Relaxed crystal structures

NaCaErF6 (P3), relaxed in r2SCAN:
{"group": "P3", "cell": {"a": 5.929, "c": 3.509}, "sites": [["Na", "1a", 0, 0, 0.43], ["Er", "1b", "1/3", "2/3", 0.1465], ["Ca", "1c", "2/3", "1/3", 0.6581], ["F", "3d", 0.3833, 0.3144, 0.1539], ["F", "3d", 0.5998, 0.6949, 0.6491]]}

Na3ErF6 (R3), relaxed in r2SCAN:
{"group": "R3", "cell": {"a": 5.707, "c": 15.015}, "sites": [["Er", "3a", 0, 0, 0], ["Na", "3a", 0, 0, 0.5037], ["Na", "3a", 0, 0, 0.2937], ["Na", "3a", 0, 0, 0.7904], ["F", "9b", 0.0392, 0.3495, 0.066], ["F", "9b", 0.623, 0.9491, 0.572]]}

Na2ErCl4F (Immm), relaxed in r2SCAN:
{"group": "Immm", "cell": {"a": 4.256, "b": 7.429, "c": 14.039}, "sites": [["Er", "2a", 0, 0, 0], ["F", "2b", 0.5, 0, 0], ["Cl", "8l", 0, 0.2295, 0.1401], ["Na", "4j", 0.5, 0, 0.2248]]}

Na2ErI4F (Immm), relaxed in r2SCAN:
{"group": "Immm", "cell": {"a": 4.319, "b": 8.486, "c": 16.352}, "sites": [["Er", "2a", 0, 0, 0], ["F", "2b", 0.5, 0, 0], ["I", "8l", 0, 0.241, 0.134], ["Na", "4j", 0.5, 0, 0.2174]]}

NaSrErF6 (P3), relaxed in r2SCAN:
{"group": "P3", "cell": {"a": 6.067, "c": 3.605}, "sites": [["Na", "1a", 0, 0, 0.51], ["Er", "1b", "1/3", "2/3", 0.2144], ["Sr", "1c", "2/3", "1/3", 0.7267], ["F", "3d", 0.3723, 0.3184, 0.2233], ["F", "3d", 0.5951, 0.7003, 0.716]]}

NaErCdF6 (P3), relaxed in r2SCAN:
{"group": "P3", "cell": {"a": 5.916, "c": 3.49}, "sites": [["Na", "1a", 0, 0, 0.43], ["Er", "1b", "1/3", "2/3", 0.1166], ["Cd", "1c", "2/3", "1/3", 0.6266], ["F", "3d", 0.379, 0.3097, 0.1226], ["F", "3d", 0.5974, 0.6908, 0.6189]]}
